Relaxed structures from a DFT study of interstitial N next to interstitial O in Si (Fd-3m)

They can include metastable forms, forms that only their symmetry keeps from distorting, and reference structures, such as a clean host or a free molecule. Many lattices were held, and may come from another functional. Learned potentials proposed many of the starting structures, and made any amorphous part.

A supercell with the defect (1 N, 1 O and 64 Si atoms, charge +1), relaxed in r2SCAN:
66
Lattice="10.8884 0 0 0 0 10.8885 0 -10.8885 0" pbc="T T T"
Si 8.837 -7.478 0.667
Si 0.672 -4.753 0.665
Si 6.108 -4.731 0.658
Si 8.806 -2.026 0.657
Si 0.611 -10.241 0.77
Si 6.166 -10.097 0.84
Si 3.432 -7.424 0.768
Si 3.288 -2.084 0.84
Si 7.484 -6.091 2.01
Si 10.174 -3.399 2.006
Si 10.174 -8.823 2.058
Si 2.012 -6.092 2.059
Si 4.763 -3.414 2.073
Si 7.494 -0.684 2.077
Si 4.768 -8.775 2.155
Si 1.967 -0.687 2.155
Si 3.392 -10.204 3.437
Si 8.853 -10.205 3.407
Si 0.666 -7.478 3.408
Si 6.165 -7.432 3.433
Si 3.396 -4.775 3.408
Si 8.852 -4.769 3.392
Si 0.617 -2.08 3.429
Si 6.131 -2.056 3.415
Si 7.541 -8.813 4.741
Si 2.003 -3.45 4.739
Si 2.032 -8.83 4.763
Si 4.772 -6.112 4.753
Si 10.205 -6.124 4.773
Si 7.504 -3.415 4.757
Si 4.777 -0.684 4.754
Si 10.196 -0.684 4.751
Si 6.197 -10.196 6.042
Si 3.395 -2.106 6.04
Si 0.659 -10.206 6.088
Si 3.405 -7.466 6.094
Si 6.15 -4.803 6.098
Si 8.887 -2.066 6.099
Si 8.878 -7.492 6.156
Si 0.682 -4.797 6.155
Si 4.851 -8.794 7.355
Si 4.759 -3.467 7.394
Si 1.983 -0.764 7.355
Si 7.565 -0.667 7.396
Si 10.237 -8.869 7.509
Si 2.068 -6.144 7.507
Si 7.494 -6.135 7.493
Si 10.216 -3.414 7.494
Si 3.766 -10.571 8.348
Si 6.076 -1.981 8.599
Si 8.845 -10.22 8.849
Si 3.419 -4.755 8.847
Si 0.781 -7.58 8.871
Si 6.122 -7.496 8.852
Si 8.819 -4.742 8.855
Si 0.683 -2.043 8.854
N 4.887 -0.792 9.089
O 3.279 -10.098 9.968
Si 7.478 -8.856 10.203
Si 10.236 -6.151 10.195
Si 4.762 -6.122 10.205
Si 2.052 -3.39 10.204
Si 7.386 -3.306 10.161
Si 10.205 -0.679 10.208
Si 2.072 -8.882 10.461
Si 4.47 -0.395 10.702

A supercell with the defect (1 N, 1 O and 64 Si atoms, charge +1), relaxed in HSE06:
66
Lattice="10.8884 0 0 0 0 10.8885 0 -10.8885 0" pbc="T T T"
Si 8.836 -7.478 0.668
Si 0.67 -4.753 0.667
Si 6.108 -4.731 0.658
Si 8.805 -2.026 0.657
Si 0.613 -10.243 0.77
Si 6.164 -10.093 0.841
Si 3.433 -7.425 0.77
Si 3.285 -2.082 0.84
Si 7.484 -6.091 2.01
Si 10.172 -3.399 2.008
Si 10.175 -8.822 2.057
Si 2.012 -6.092 2.058
Si 4.763 -3.412 2.071
Si 7.493 -0.683 2.077
Si 4.768 -8.773 2.159
Si 1.965 -0.689 2.158
Si 3.392 -10.205 3.438
Si 8.854 -10.205 3.405
Si 0.666 -7.479 3.408
Si 6.165 -7.43 3.436
Si 3.397 -4.775 3.406
Si 8.85 -4.769 3.393
Si 0.616 -2.082 3.431
Si 6.129 -2.055 3.416
Si 7.543 -8.813 4.74
Si 2.004 -3.452 4.737
Si 2.032 -8.83 4.763
Si 4.771 -6.111 4.753
Si 10.205 -6.123 4.773
Si 7.502 -3.414 4.757
Si 4.776 -0.684 4.756
Si 10.196 -0.684 4.752
Si 6.199 -10.197 6.04
Si 3.394 -2.11 6.039
Si 0.66 -10.206 6.089
Si 3.404 -7.467 6.094
Si 6.149 -4.802 6.099
Si 8.886 -2.066 6.099
Si 8.878 -7.493 6.156
Si 0.683 -4.798 6.155
Si 4.855 -8.795 7.351
Si 4.758 -3.467 7.395
Si 1.985 -0.767 7.353
Si 7.565 -0.667 7.396
Si 10.237 -8.869 7.509
Si 2.069 -6.145 7.508
Si 7.495 -6.135 7.492
Si 10.217 -3.414 7.492
Si 3.77 -10.573 8.346
Si 6.075 -1.981 8.599
Si 8.844 -10.22 8.85
Si 3.416 -4.756 8.848
Si 0.779 -7.579 8.873
Si 6.122 -7.495 8.851
Si 8.82 -4.743 8.854
Si 0.681 -2.044 8.853
N 4.888 -0.79 9.089
O 3.282 -10.096 9.963
Si 7.478 -8.853 10.204
Si 10.236 -6.15 10.196
Si 4.762 -6.121 10.205
Si 2.05 -3.39 10.206
Si 7.388 -3.307 10.159
Si 10.205 -0.68 10.208
Si 2.075 -8.884 10.461
Si 4.468 -0.39 10.698

A supercell with the defect (1 N, 1 O and 64 Si atoms, charge +1), relaxed in PBEsol:
66
Lattice="10.8884 0 0 0 0 10.8885 0 -10.8885 0" pbc="T T T"
Si 8.837 -7.477 0.663
Si 0.671 -4.753 0.659
Si 6.109 -4.73 0.657
Si 8.802 -2.027 0.658
Si 0.607 -10.244 0.773
Si 6.173 -10.093 0.843
Si 3.434 -7.421 0.771
Si 3.283 -2.091 0.844
Si 7.485 -6.09 2.006
Si 10.173 -3.4 2.002
Si 10.17 -8.82 2.058
Si 2.007 -6.089 2.058
Si 4.766 -3.414 2.075
Si 7.492 -0.688 2.081
Si 4.768 -8.774 2.158
Si 1.965 -0.687 2.159
Si 3.393 -10.205 3.436
Si 8.852 -10.206 3.405
Si 0.664 -7.479 3.407
Si 6.17 -7.43 3.434
Si 3.395 -4.774 3.408
Si 8.853 -4.77 3.391
Si 0.614 -2.084 3.429
Si 6.128 -2.056 3.421
Si 7.545 -8.812 4.742
Si 4.773 -6.112 4.75
Si 2.002 -3.451 4.74
Si 10.194 -0.683 4.748
Si 2.034 -8.829 4.76
Si 10.205 -6.124 4.773
Si 7.506 -3.416 4.757
Si 4.775 -0.681 4.76
Si 6.198 -10.195 6.042
Si 3.394 -2.103 6.043
Si 0.656 -10.202 6.082
Si 3.402 -7.462 6.091
Si 6.152 -4.805 6.096
Si 8.89 -2.068 6.098
Si 8.879 -7.492 6.159
Si 0.682 -4.798 6.157
Si 4.854 -8.786 7.35
Si 4.76 -3.467 7.393
Si 1.97 -0.765 7.354
Si 7.571 -0.665 7.394
Si 10.238 -8.869 7.51
Si 2.069 -6.143 7.509
Si 7.494 -6.136 7.494
Si 10.216 -3.416 7.495
Si 3.768 -10.572 8.334
Si 6.084 -1.985 8.597
Si 8.847 -10.22 8.849
Si 3.42 -4.755 8.846
Si 0.786 -7.584 8.872
Si 6.122 -7.495 8.853
Si 8.817 -4.743 8.857
Si 0.679 -2.046 8.857
N 4.893 -0.791 9.088
O 3.276 -10.1 9.967
Si 7.481 -8.856 10.201
Si 10.239 -6.154 10.189
Si 4.762 -6.121 10.205
Si 2.053 -3.391 10.203
Si 7.385 -3.305 10.158
Si 10.203 -0.681 10.21
Si 2.068 -8.879 10.467
Si 4.468 -0.395 10.712

A supercell with the defect (1 N, 1 O and 64 Si atoms, charge +1), relaxed in RPBE:
66
Lattice="10.8884 0 0 0 0 10.8885 0 -10.8885 0" pbc="T T T"
Si 8.835 -7.476 0.664
Si 0.669 -4.752 0.661
Si 6.109 -4.731 0.656
Si 8.804 -2.027 0.656
Si 0.604 -10.242 0.774
Si 6.173 -10.092 0.846
Si 3.432 -7.417 0.773
Si 3.282 -2.091 0.846
Si 7.484 -6.09 2.007
Si 10.173 -3.399 2.004
Si 10.168 -8.819 2.059
Si 2.007 -6.087 2.06
Si 4.766 -3.416 2.075
Si 7.494 -0.688 2.079
Si 4.767 -8.773 2.158
Si 1.964 -0.686 2.158
Si 3.393 -10.204 3.436
Si 8.852 -10.206 3.406
Si 0.664 -7.478 3.408
Si 6.168 -7.43 3.434
Si 3.395 -4.774 3.409
Si 8.852 -4.769 3.39
Si 0.615 -2.083 3.429
Si 6.129 -2.056 3.419
Si 7.544 -8.812 4.74
Si 2.002 -3.451 4.739
Si 2.032 -8.829 4.761
Si 4.771 -6.113 4.752
Si 10.204 -6.123 4.774
Si 7.505 -3.416 4.757
Si 4.776 -0.682 4.757
Si 10.196 -0.682 4.75
Si 6.2 -10.196 6.04
Si 3.396 -2.107 6.04
Si 0.658 -10.203 6.085
Si 3.401 -7.464 6.092
Si 6.153 -4.807 6.096
Si 8.892 -2.069 6.097
Si 8.879 -7.493 6.158
Si 0.683 -4.798 6.157
Si 4.856 -8.788 7.348
Si 4.76 -3.472 7.392
Si 1.976 -0.768 7.351
Si 7.573 -0.666 7.392
Si 10.238 -8.869 7.511
Si 2.068 -6.144 7.509
Si 7.495 -6.137 7.495
Si 10.217 -3.416 7.496
Si 3.77 -10.574 8.333
Si 6.092 -1.995 8.594
Si 8.846 -10.22 8.849
Si 3.419 -4.755 8.846
Si 0.778 -7.576 8.873
Si 6.122 -7.496 8.852
Si 8.819 -4.744 8.857
Si 0.682 -2.044 8.855
N 4.897 -0.797 9.089
O 3.271 -10.093 9.967
Si 7.479 -8.856 10.202
Si 10.235 -6.151 10.191
Si 4.762 -6.121 10.205
Si 2.052 -3.391 10.203
Si 7.39 -3.31 10.158
Si 10.204 -0.68 10.208
Si 2.056 -8.866 10.469
Si 4.472 -0.397 10.714
